Relaxed structures from a DFT study of interstitial H in amorphous InGaZnO4 of low density (5.24 g/cm³)

They can include metastable forms and reference structures, such as a clean host or a free molecule. Learned potentials proposed many of the starting structures, and made any amorphous part.

A periodic cell (24 Ga, 1 H, 24 In, 96 O and 24 Zn atoms, charge +1), relaxed in r2SCAN:
169
Lattice="13.1922 0 0 0 13.1922 0 0 0 13.1922" pbc="T T T"
O 3.651 1.863 0.028
Ga 8.184 0.736 0.442
O 11.476 2.688 0.36
O 9.891 6.747 0.367
O 6.104 8.246 0.36
O 12.269 11.722 0.489
O 2.686 12.649 0.53
In 11.543 0.495 0.599
Zn 12.911 3.951 0.785
O 7.173 5.346 0.891
O 0.474 0.836 1.024
Ga 9.876 3.331 1.099
O 12.86 5.919 1.223
O 8.464 2.251 1.438
Zn 7.2 11.177 1.429
O 1.423 9.827 1.531
In 0.988 11.894 1.549
O 5.36 12.122 1.642
Zn 4.371 6.263 1.723
O 3.263 4.613 1.772
O 8.335 12.694 1.801
In 4.069 0.566 1.966
O 2.667 7.314 2.031
In 10.852 6.473 2.185
Zn 5.905 8.591 2.273
Zn 1.013 2.122 2.372
O 10.28 4.456 2.49
In 1.458 5.675 2.47
O 10.94 0.442 2.634
Ga 7.425 5.856 2.605
O 4.254 9.563 2.656
O 0.411 3.868 2.819
Ga 2.534 8.991 2.793
O 5.451 1.956 2.904
O 7.174 9.903 2.894
O 2.772 1.849 2.991
Zn 7.325 2.407 2.969
Zn 4.074 3.348 3.037
O 5.763 6.704 2.969
O 8.875 6.91 3.122
O 0.14 11.961 3.436
O 3.128 12.345 3.432
Ga 9.239 13.157 3.375
O 7.188 4.277 3.556
O 11.896 7.563 3.645
In 4.899 11.236 3.679
Ga 12.271 0.187 3.902
Zn 8.286 8.674 3.937
O 0.384 1.473 4.219
O 8.625 1.483 4.28
Zn 10.022 4.569 4.386
O 6.141 12.77 4.365
O 1.286 6.216 4.476
O 1.766 9.267 4.46
O 4.155 4.385 4.644
Zn 11.388 9.057 4.631
O 9.182 11.739 4.573
In 2.264 0.486 4.75
Zn 5.064 6.073 4.737
Zn 5.459 1.263 4.882
Ga 12.726 6.53 4.948
Zn 0.726 10.835 4.929
In 0.067 3.444 4.976
O 11.831 4.969 4.98
O 9.652 9.074 5.341
O 11.327 0.152 5.418
Ga 7.167 4.122 5.373
O 4.221 7.662 5.381
O 7.15 7.989 5.368
O 5.526 10.43 5.567
In 7.323 11.531 5.554
O 3.722 1.6 5.734
In 2.227 7.655 5.703
O 8.855 4.758 5.797
O 12.208 10.282 5.809
Zn 10.66 11.578 5.876
O 6.675 2.473 5.965
Ga 3.429 3.409 5.99
Ga 5.604 8.675 6.016
Ga 8.243 1.473 6.117
O 1.42 12.267 6.08
O 1.696 3.852 6.248
O 6.276 5.506 6.218
Zn 8.085 6.526 6.181
O 0.038 7.458 6.516
O 12.47 2.752 6.825
O 7.675 13.118 6.876
Ga 9.299 9.036 7.136
In 11.382 1.122 7.236
O 9.473 2.205 7.344
O 7.98 10.37 7.426
Zn 12.436 9.149 7.516
O 4.501 3.541 7.607
H 4.877 2.644 7.654
O 8.946 7.319 7.698
O 2.523 7.12 7.775
O 10.456 12.444 7.764
Zn 0.675 3.427 7.906
O 5.569 8.554 7.899
Ga 1.195 12.18 7.867
Zn 6.061 4.911 8.004
Ga 0.786 6.678 8.133
O 10.652 9.635 8.259
Zn 8.527 12.282 8.326
O 13.081 0.218 8.539
O 0.318 10.637 8.528
Ga 9.198 3.409 8.745
Ga 6.813 9.645 8.721
O 7.746 4.569 8.841
O 2.726 12.534 8.785
O 0.187 5.153 8.881
In 4.106 7.683 9.132
O 13.03 7.886 9.166
In 11.647 11.553 9.195
O 1.898 2.841 9.269
O 4.91 5.662 9.393
O 10.306 4.79 9.508
In 8.784 6.391 9.552
O 3.016 9.452 9.623
O 6.037 11.045 9.581
Zn 2.682 1.044 9.678
In 3.795 3.811 9.711
In 4.009 11.284 9.779
O 4.436 1.818 9.858
Zn 11.863 6.196 9.903
O 7.941 8.789 9.888
Zn 9.884 9.303 10.144
O 9.561 2.26 10.214
In 0.992 9.274 10.195
O 8.564 12.455 10.205
Ga 12.99 0.938 10.301
O 12.473 2.671 10.43
O 10.419 7.355 10.618
O 11.487 13.125 10.685
Ga 9.708 0.534 10.846
In 0.811 4.046 10.832
O 11.536 10.234 10.761
O 5.285 7.903 10.94
O 2.645 4.904 11.08
O 1.383 0.697 11.2
Zn 6.864 12.111 11.171
In 10.855 3.646 11.295
In 5.73 5.722 11.424
O 7.716 6.356 11.419
O 4.585 12.527 11.377
O 12.42 5.27 11.626
In 5.172 1.539 11.74
O 5.103 3.751 11.718
O 1.403 7.815 11.929
In 7.25 8.944 11.93
O 0.876 10.493 11.907
O 9.235 9.389 12.22
O 6.91 0.65 12.339
Ga 10.415 8.042 12.394
Ga 12.245 10.405 12.434
Ga 4.515 8.038 12.63
O 9.764 0.57 12.69
O 9.41 4.126 12.67
Zn 13.116 6.855 12.703
O 6.609 10.85 12.678
O 3.55 9.568 12.762
Ga 1.871 1.165 12.92
O 1.281 3.195 12.914
In 3.305 4.098 12.931
Ga 8.502 5.678 12.955
O 4.29 6.227 12.951
O 12.032 8.61 13.025
Ga 1.739 9.25 13.014
In 4.471 11.401 13.128

A periodic cell (24 Ga, 1 H, 24 In, 96 O and 24 Zn atoms, charge +1), relaxed in HSE06:
169
Lattice="13.1922 0 0 0 13.1922 0 0 0 13.1922" pbc="T T T"
O 3.649 1.859 0.028
O 9.91 6.71 0.344
O 6.082 8.271 0.328
Ga 8.189 0.75 0.435
O 11.483 2.672 0.403
O 12.27 11.725 0.467
O 2.677 12.652 0.548
In 11.537 0.492 0.618
Zn 12.918 3.941 0.803
O 7.185 5.351 0.874
O 0.469 0.834 1.024
Ga 9.888 3.333 1.107
O 12.873 5.912 1.229
O 8.47 2.261 1.43
Zn 7.195 11.196 1.438
O 1.43 9.838 1.515
In 0.966 11.893 1.526
O 5.339 12.115 1.64
Zn 4.351 6.271 1.707
O 3.257 4.613 1.762
O 8.335 12.711 1.797
In 4.066 0.554 1.987
O 2.65 7.312 2.042
In 10.834 6.47 2.175
Zn 5.892 8.595 2.252
Zn 1.023 2.108 2.384
O 10.287 4.462 2.495
In 1.458 5.67 2.476
O 10.948 0.407 2.644
Ga 7.42 5.857 2.587
O 4.247 9.56 2.68
O 0.43 3.861 2.835
Ga 2.528 8.993 2.785
O 5.451 1.947 2.904
O 5.757 6.701 2.946
O 7.173 9.891 2.872
O 2.78 1.838 2.996
Zn 7.327 2.413 2.96
Zn 4.073 3.345 3.037
O 8.864 6.922 3.076
O 0.163 11.96 3.422
Ga 9.239 13.146 3.377
O 7.19 4.285 3.546
O 3.168 12.359 3.472
O 11.865 7.523 3.66
In 4.909 11.228 3.685
Ga 12.287 0.171 3.904
Zn 8.268 8.659 3.934
O 0.397 1.457 4.228
O 8.637 1.475 4.275
Zn 10.063 4.562 4.402
O 6.144 12.757 4.37
O 1.29 6.229 4.471
O 1.771 9.259 4.456
O 4.159 4.385 4.644
Zn 11.358 9.032 4.632
O 9.175 11.738 4.586
Zn 5.08 6.077 4.736
In 2.276 0.479 4.766
Zn 5.465 1.257 4.881
Zn 0.728 10.83 4.927
In 0.088 3.421 4.985
O 11.864 4.941 5.008
Ga 12.733 6.513 4.951
O 11.353 0.134 5.422
Ga 7.181 4.126 5.359
O 4.223 7.651 5.413
O 7.127 7.958 5.353
O 9.632 9.044 5.358
O 5.549 10.424 5.56
In 7.321 11.548 5.57
O 3.724 1.599 5.734
In 2.233 7.655 5.692
O 8.859 4.773 5.778
O 12.204 10.263 5.789
O 6.698 2.477 5.945
Zn 10.665 11.571 5.879
Ga 3.441 3.406 5.987
Ga 5.607 8.675 6.019
Ga 8.256 1.476 6.108
O 1.422 12.263 6.086
O 1.708 3.843 6.241
O 6.279 5.482 6.225
Zn 8.069 6.523 6.209
O 0.036 7.451 6.514
O 12.496 2.722 6.824
O 7.683 13.13 6.876
In 11.399 1.107 7.225
Ga 9.285 9.033 7.151
O 9.496 2.194 7.335
O 7.979 10.377 7.432
Zn 12.433 9.158 7.516
O 4.489 3.518 7.618
H 4.837 2.615 7.684
O 8.878 7.338 7.745
O 2.517 7.152 7.772
O 10.474 12.441 7.77
Zn 0.684 3.446 7.904
O 5.574 8.578 7.902
Ga 1.192 12.185 7.872
Zn 6.06 4.866 8.007
Ga 0.788 6.691 8.125
O 10.648 9.625 8.254
Zn 8.54 12.296 8.325
O 13.087 0.223 8.543
O 0.312 10.646 8.542
Ga 9.21 3.386 8.74
Ga 6.803 9.68 8.73
O 7.765 4.541 8.817
O 2.723 12.543 8.783
O 0.201 5.168 8.877
In 4.118 7.686 9.106
O 13.049 7.9 9.169
In 11.651 11.555 9.204
O 1.896 2.851 9.281
O 4.9 5.648 9.386
O 10.316 4.777 9.496
O 6.018 11.097 9.544
In 8.795 6.34 9.553
O 3.037 9.464 9.617
Zn 2.685 1.05 9.691
In 3.784 3.816 9.722
In 4.007 11.304 9.766
O 4.434 1.838 9.881
Zn 11.873 6.207 9.904
O 7.912 8.876 9.938
Zn 9.857 9.3 10.147
O 9.575 2.264 10.216
In 1.034 9.262 10.181
O 8.55 12.496 10.202
Ga 12.992 0.944 10.303
O 12.481 2.673 10.46
O 10.399 7.351 10.608
O 11.488 13.139 10.666
In 0.811 4.045 10.839
O 11.448 10.282 10.778
Ga 9.716 0.539 10.852
O 5.26 7.888 10.914
O 2.64 4.887 11.095
O 1.38 0.705 11.208
Zn 6.844 12.146 11.156
In 10.861 3.657 11.28
In 5.711 5.732 11.416
O 7.71 6.293 11.384
O 4.569 12.531 11.375
O 12.428 5.275 11.612
O 5.094 3.766 11.734
In 5.17 1.564 11.755
O 1.415 7.826 11.93
O 0.846 10.477 11.874
In 7.25 8.999 11.959
O 6.901 0.681 12.346
O 9.224 9.363 12.281
Ga 10.406 8.025 12.389
Ga 12.222 10.398 12.419
Ga 4.502 8.051 12.595
O 9.773 0.568 12.695
O 9.44 4.117 12.669
Zn 13.128 6.857 12.712
O 6.6 10.887 12.671
O 3.547 9.588 12.755
Ga 1.87 1.168 12.926
O 1.286 3.193 12.922
In 3.302 4.09 12.935
Ga 8.505 5.657 12.93
O 4.285 6.246 12.937
O 12.026 8.604 12.998
Ga 1.738 9.27 12.997
In 4.464 11.419 13.12

A periodic cell (24 Ga, 1 H, 24 In, 96 O and 24 Zn atoms, charge -1), relaxed in r2SCAN:
169
Lattice="13.1922 0 0 0 13.1922 0 0 0 13.1922" pbc="T T T"
O 11.377 2.683 0.193
Ga 8.182 0.668 0.361
O 6.184 8.261 0.427
O 12.286 11.734 0.443
O 2.707 12.63 0.428
In 11.572 0.525 0.513
O 9.887 6.885 0.501
O 0.487 0.806 0.945
Ga 9.71 3.364 0.884
O 7.376 5.206 1.079
Zn 12.344 4.08 1.237
O 12.927 5.968 1.23
O 8.37 2.234 1.294
Zn 7.168 11.111 1.374
O 1.466 9.797 1.48
In 1.034 11.878 1.456
Zn 4.461 6.216 1.642
O 5.359 12.091 1.576
O 3.31 4.597 1.691
O 8.33 12.613 1.694
In 4.13 0.595 1.876
O 2.75 7.3 1.962
O 10.539 4.389 2.147
Zn 1.057 2.185 2.158
Zn 5.924 8.558 2.33
In 1.521 5.669 2.376
In 10.678 6.415 2.39
O 10.958 0.382 2.542
Ga 2.569 8.965 2.738
O 4.284 9.544 2.678
O 0.431 3.874 2.78
Ga 7.449 5.836 2.757
O 2.773 1.857 2.87
O 5.472 1.989 2.856
Zn 7.356 2.465 2.937
O 7.177 9.918 2.911
Zn 4.065 3.347 3.04
O 5.767 6.664 2.995
O 8.82 6.983 3.242
Ga 9.247 13.079 3.238
O 0.18 11.896 3.331
O 3.12 12.365 3.324
In 4.87 11.257 3.641
O 7.302 4.271 3.7
O 11.895 7.484 3.682
Ga 12.322 0.133 3.765
Zn 8.319 8.779 3.998
O 8.589 1.373 4.088
O 0.388 1.463 4.097
O 6.102 12.772 4.33
O 1.302 6.175 4.415
O 1.799 9.237 4.405
O 9.168 11.711 4.483
In 2.29 0.537 4.64
O 4.038 4.396 4.621
Zn 11.479 8.987 4.661
Zn 5.085 5.971 4.771
Zn 5.494 1.308 4.85
In 0.148 3.418 4.88
Zn 0.777 10.835 4.857
Ga 12.747 6.437 4.955
O 11.851 4.887 5.077
O 11.508 13.147 5.335
O 4.271 7.61 5.376
O 9.739 9.206 5.364
Ga 7.379 4.104 5.516
O 7.239 8.086 5.466
O 5.504 10.423 5.533
In 7.306 11.519 5.485
O 3.739 1.615 5.642
In 2.26 7.621 5.636
O 12.3 10.246 5.78
Zn 10.646 11.468 5.769
Ga 8.323 1.383 5.937
O 6.785 2.431 5.858
Ga 5.61 8.673 6.01
O 1.477 12.283 5.982
Ga 3.487 3.408 6.079
O 8.951 4.812 6.144
O 1.672 3.696 6.236
O 6.375 5.516 6.211
Zn 8.147 6.572 6.217
Zn 10.594 3.901 6.312
O 0.037 7.451 6.462
O 9.737 2.143 6.809
O 12.315 2.864 6.771
O 7.71 13.091 6.789
In 11.459 1.002 7.085
Ga 9.327 9.073 7.153
O 7.99 10.38 7.397
Zn 12.476 9.167 7.478
O 4.358 3.87 7.593
O 2.495 7.229 7.724
O 9.054 7.36 7.719
O 10.465 12.374 7.654
Ga 1.221 12.202 7.763
Zn 0.591 3.494 7.883
O 5.559 8.585 7.894
Zn 5.849 5.066 7.988
Ga 0.79 6.712 8.079
H 7.623 2.709 8.261
O 10.695 9.649 8.276
Zn 8.543 12.274 8.252
O 13.103 0.261 8.416
O 0.344 10.685 8.464
Ga 6.831 9.651 8.698
O 2.741 12.564 8.688
O 0.084 5.221 8.797
O 13.053 7.942 9.118
In 11.653 11.558 9.121
Ga 8.56 3.515 9.17
In 4.059 7.79 9.157
O 1.747 2.809 9.251
O 7.254 5.028 9.43
O 4.666 5.824 9.412
In 3.666 3.836 9.532
O 9.949 4.764 9.484
O 6.058 11.087 9.49
Zn 2.629 1.05 9.626
In 8.744 6.585 9.638
O 2.989 9.536 9.618
In 4.031 11.34 9.695
O 8.009 8.825 9.846
O 4.319 1.863 9.873
Zn 11.965 6.335 9.939
O 8.604 12.404 10.133
Ga 12.976 0.976 10.195
In 0.953 9.356 10.177
Zn 9.976 9.351 10.174
O 9.422 2.28 10.356
O 12.416 2.693 10.354
O 11.459 13.163 10.535
O 10.481 7.382 10.67
O 11.718 10.231 10.703
Ga 9.678 0.526 10.815
O 5.388 8.027 10.904
In 0.797 3.939 10.966
O 1.33 0.62 11.124
O 2.619 4.844 11.053
Zn 6.881 12.08 11.096
In 10.817 3.716 11.194
In 5.873 5.679 11.163
O 4.609 12.516 11.313
In 5.239 1.575 11.647
O 12.412 5.283 11.565
O 7.732 6.664 11.624
O 5.222 3.751 11.684
O 1.388 7.808 11.853
In 7.314 8.91 11.927
O 0.973 10.51 11.932
O 6.957 0.616 12.209
O 9.318 9.454 12.16
Ga 12.328 10.413 12.419
O 9.331 4.282 12.511
Ga 10.461 8.085 12.462
Ga 4.658 7.994 12.61
O 6.628 10.824 12.614
O 9.774 0.43 12.65
Zn 13.149 6.833 12.715
Ga 1.933 1.137 12.82
O 1.459 3.031 12.847
In 3.427 4.049 12.846
O 3.623 9.492 12.78
O 4.466 6.179 12.86
O 12.102 8.639 13.01
Ga 1.812 9.191 12.972
In 4.476 11.38 13.047
Ga 8.506 5.826 13.058
O 3.787 1.783 13.184

A periodic cell (24 Ga, 1 H, 24 In, 96 O and 24 Zn atoms, charge -1), relaxed in HSE06:
169
Lattice="13.1922 0 0 0 13.1922 0 0 0 13.1922" pbc="T T T"
O 3.799 1.746 0.005
O 11.401 2.674 0.257
Ga 8.2 0.681 0.357
O 6.149 8.267 0.407
O 12.288 11.734 0.418
O 2.693 12.61 0.433
In 11.574 0.525 0.537
O 9.891 6.876 0.516
Ga 9.742 3.358 0.9
O 0.485 0.794 0.95
O 7.375 5.215 1.069
O 13.04 5.931 1.178
O 8.389 2.242 1.291
Zn 12.353 4.104 1.279
Zn 7.171 11.121 1.363
In 1.009 11.87 1.434
O 1.47 9.801 1.451
Zn 4.451 6.227 1.611
O 5.35 12.09 1.565
O 3.328 4.59 1.685
O 8.341 12.617 1.682
In 4.134 0.585 1.893
O 2.755 7.3 1.971
Zn 1.07 2.178 2.161
O 10.546 4.409 2.163
Zn 5.905 8.565 2.312
In 1.551 5.656 2.378
In 10.584 6.416 2.434
O 10.965 0.345 2.555
Ga 7.404 5.828 2.748
Ga 2.565 8.969 2.719
O 4.275 9.555 2.687
O 0.454 3.866 2.808
O 2.78 1.845 2.874
O 5.473 1.974 2.863
Zn 7.357 2.457 2.929
O 7.17 9.91 2.889
Zn 4.07 3.337 3.044
O 5.741 6.664 2.988
O 8.758 6.986 3.242
Ga 9.246 13.059 3.239
O 0.209 11.897 3.32
O 3.165 12.382 3.352
In 4.888 11.253 3.64
O 7.288 4.267 3.691
O 11.857 7.446 3.678
Ga 12.34 0.119 3.767
Zn 8.288 8.787 4.011
O 0.4 1.447 4.108
O 8.589 1.353 4.079
O 6.106 12.761 4.34
O 1.313 6.2 4.4
O 1.806 9.237 4.39
O 9.154 11.704 4.497
In 2.3 0.528 4.645
O 4.043 4.388 4.626
Zn 11.462 8.963 4.658
Zn 5.081 5.971 4.783
Zn 5.493 1.3 4.859
In 0.159 3.394 4.888
Ga 12.759 6.423 4.936
Zn 0.784 10.835 4.858
O 11.886 4.869 5.089
O 11.536 13.122 5.336
O 4.271 7.607 5.405
O 9.73 9.181 5.372
Ga 7.385 4.104 5.502
O 7.229 8.078 5.481
O 5.521 10.421 5.527
In 7.299 11.537 5.508
O 3.732 1.613 5.644
In 2.264 7.634 5.619
O 6.801 2.431 5.847
O 12.297 10.231 5.755
Zn 10.649 11.46 5.768
Ga 8.329 1.381 5.925
Ga 5.609 8.678 6.017
O 1.492 12.277 5.991
Ga 3.479 3.404 6.075
O 8.961 4.817 6.097
O 1.67 3.699 6.235
O 6.377 5.495 6.224
Zn 8.136 6.565 6.24
Zn 10.597 3.889 6.287
O 0.029 7.461 6.433
O 9.758 2.126 6.772
O 12.323 2.838 6.765
O 7.714 13.101 6.794
In 11.469 0.989 7.067
Ga 9.317 9.066 7.159
O 7.991 10.379 7.407
Zn 12.467 9.187 7.474
O 4.335 3.861 7.599
O 2.483 7.256 7.71
O 10.477 12.373 7.653
O 9.012 7.367 7.751
Ga 1.227 12.216 7.77
Zn 0.577 3.518 7.882
O 5.562 8.598 7.898
Zn 5.841 5.033 8
Ga 0.776 6.737 8.044
H 7.662 2.728 8.228
O 10.688 9.646 8.267
Zn 8.556 12.282 8.253
O 13.112 0.273 8.41
O 0.34 10.703 8.479
O 0.059 5.253 8.742
Ga 6.832 9.659 8.707
O 2.748 12.572 8.694
In 4.072 7.785 9.135
O 13.068 7.968 9.106
In 11.649 11.561 9.121
Ga 8.544 3.528 9.2
O 1.717 2.813 9.262
O 4.647 5.814 9.422
In 3.611 3.849 9.508
O 9.931 4.778 9.498
O 7.241 5.021 9.451
O 6.056 11.104 9.471
Zn 2.641 1.056 9.647
O 3.02 9.543 9.593
In 8.728 6.585 9.661
In 4.044 11.35 9.681
O 4.302 1.92 9.931
Zn 11.974 6.348 9.925
O 7.995 8.839 9.87
In 1.007 9.346 10.144
O 8.59 12.451 10.131
Ga 12.978 0.981 10.186
Zn 9.95 9.346 10.187
O 9.41 2.304 10.382
O 12.414 2.689 10.407
O 11.449 13.187 10.492
O 10.472 7.376 10.676
O 11.617 10.285 10.718
Ga 9.683 0.546 10.818
O 5.378 8.023 10.884
In 0.801 3.898 11.023
O 1.325 0.631 11.126
O 2.62 4.797 11.078
Zn 6.875 12.093 11.094
In 10.818 3.744 11.179
In 5.848 5.67 11.177
O 4.606 12.516 11.302
O 12.433 5.281 11.532
O 7.715 6.645 11.628
In 5.258 1.606 11.675
O 5.27 3.757 11.79
O 1.415 7.832 11.824
In 7.303 8.904 11.941
O 0.942 10.503 11.879
O 6.955 0.627 12.224
O 9.291 9.415 12.203
Ga 12.309 10.408 12.394
O 9.381 4.293 12.537
Ga 10.461 8.071 12.471
Ga 4.636 8.01 12.576
O 6.621 10.823 12.6
O 9.795 0.448 12.651
Zn 0.001 6.831 12.693
Ga 1.942 1.108 12.828
O 4.44 6.202 12.834
O 3.619 9.52 12.754
O 1.491 3 12.867
In 3.442 4.017 12.861
Ga 1.811 9.222 12.939
O 12.109 8.632 12.973
In 4.48 11.396 13.035
Ga 8.511 5.819 13.055

A periodic cell (24 Ga, 24 In, 96 O and 24 Zn atoms), relaxed in r2SCAN:
168
Lattice="13.1922 0 0 0 13.1922 0 0 0 13.1922" pbc="T T T"
O 3.763 1.768 0.022
O 11.414 2.673 0.185
Ga 8.178 0.677 0.383
O 9.912 6.728 0.366
O 6.129 8.238 0.384
O 12.252 11.71 0.449
In 11.558 0.504 0.533
O 2.677 12.623 0.467
O 0.472 0.815 0.941
Ga 9.751 3.324 0.904
O 7.252 5.296 0.914
Zn 12.361 4.099 1.21
O 12.893 6.004 1.232
O 8.404 2.22 1.351
Zn 7.183 11.14 1.365
O 1.419 9.823 1.508
In 0.979 11.896 1.486
O 5.373 12.133 1.585
O 3.28 4.61 1.702
Zn 4.417 6.24 1.669
O 8.341 12.648 1.744
In 4.109 0.601 1.91
O 2.729 7.345 1.971
O 10.554 4.4 2.13
Zn 1.044 2.17 2.178
In 10.708 6.447 2.308
Zn 5.909 8.582 2.293
In 1.504 5.71 2.363
O 10.947 0.425 2.575
Ga 7.434 5.858 2.616
O 0.443 3.891 2.742
O 4.278 9.586 2.658
Ga 2.562 9.008 2.753
O 2.76 1.87 2.898
O 5.465 1.996 2.894
O 7.161 9.936 2.891
Zn 7.351 2.432 2.952
Zn 4.055 3.362 3.037
O 5.768 6.682 2.965
O 8.812 7.001 3.095
Ga 9.247 13.132 3.304
O 0.145 11.967 3.383
O 3.152 12.383 3.38
O 7.321 4.286 3.573
O 11.887 7.566 3.634
In 4.919 11.281 3.641
Ga 12.286 0.206 3.838
Zn 8.305 8.755 3.94
O 0.381 1.507 4.124
O 8.641 1.441 4.218
O 6.167 12.806 4.345
O 1.323 6.209 4.407
O 1.794 9.266 4.425
O 9.205 11.736 4.53
O 4.016 4.425 4.609
Zn 11.445 9.078 4.615
In 2.283 0.553 4.672
Zn 5.089 5.993 4.745
In 0.154 3.482 4.833
Zn 5.495 1.317 4.875
Ga 12.777 6.561 4.904
Zn 0.775 10.86 4.87
O 11.916 4.988 5.027
O 4.278 7.637 5.346
O 9.708 9.117 5.324
O 11.38 0.172 5.388
Ga 7.415 4.146 5.378
O 7.225 8.093 5.42
O 5.525 10.455 5.537
In 7.335 11.536 5.513
O 3.751 1.621 5.66
In 2.283 7.643 5.651
O 12.257 10.318 5.777
Zn 10.687 11.588 5.819
O 6.773 2.523 5.91
Ga 8.266 1.446 6.047
O 9.01 4.836 5.983
Ga 5.614 8.696 5.986
O 1.43 12.319 6.006
Ga 3.471 3.417 6.051
O 6.409 5.513 6.132
O 1.645 3.635 6.22
Zn 8.131 6.588 6.179
Zn 10.681 4.112 6.267
O 0.085 7.507 6.459
O 12.191 2.951 6.759
O 7.721 13.116 6.845
Ga 9.329 9.054 7.114
In 11.408 1.096 7.219
O 9.504 2.292 7.26
O 8.007 10.384 7.39
Zn 12.478 9.185 7.477
O 4.337 3.904 7.554
O 2.543 7.158 7.74
O 9.035 7.335 7.699
O 10.467 12.445 7.717
Ga 1.207 12.222 7.792
Zn 0.588 3.48 7.863
Zn 5.99 4.835 7.899
O 5.569 8.591 7.867
Ga 0.808 6.724 8.088
O 10.685 9.654 8.232
Zn 8.535 12.241 8.293
O 13.105 0.312 8.419
O 0.333 10.697 8.5
Ga 6.828 9.66 8.682
O 2.743 12.556 8.704
Ga 9.082 3.376 8.79
O 0.133 5.204 8.774
O 7.665 4.561 8.863
In 4.142 7.693 9.124
O 13.056 7.937 9.117
O 1.79 2.814 9.216
In 11.638 11.528 9.156
O 10.279 4.755 9.415
O 4.966 5.74 9.404
In 3.717 3.851 9.502
In 8.769 6.377 9.529
O 6.058 11.094 9.485
Zn 2.683 1.061 9.621
O 3.039 9.469 9.589
In 4.025 11.308 9.705
O 7.96 8.805 9.838
O 4.372 1.896 9.885
Zn 11.882 6.199 9.863
Zn 9.893 9.282 10.13
Ga 13.017 0.953 10.223
O 9.544 2.212 10.173
In 1.025 9.29 10.171
O 8.6 12.39 10.167
O 12.465 2.676 10.328
O 10.428 7.323 10.594
O 11.508 13.133 10.589
O 11.528 10.237 10.736
Ga 9.717 0.489 10.806
In 0.841 3.971 10.893
O 5.325 7.994 10.942
O 2.684 4.873 11.005
O 1.383 0.605 11.118
Zn 6.859 12.084 11.112
In 10.881 3.642 11.241
O 4.6 12.521 11.311
In 5.733 5.708 11.373
O 7.707 6.428 11.411
O 12.44 5.263 11.556
In 5.234 1.583 11.689
O 5.22 3.748 11.814
O 1.408 7.809 11.89
In 7.249 8.899 11.894
O 0.886 10.485 11.89
O 6.947 0.615 12.242
O 9.236 9.35 12.194
Ga 10.429 8.014 12.387
Ga 12.25 10.391 12.402
O 9.303 4.123 12.474
O 9.767 0.503 12.643
Ga 4.548 8.051 12.632
O 6.604 10.824 12.626
Zn 13.125 6.829 12.678
Ga 1.928 1.127 12.824
O 1.452 3.036 12.786
O 3.554 9.562 12.775
In 3.373 4.034 12.866
Ga 8.508 5.709 12.923
O 4.312 6.238 12.899
O 12.049 8.604 12.974
Ga 1.745 9.228 12.995
In 4.46 11.418 13.07
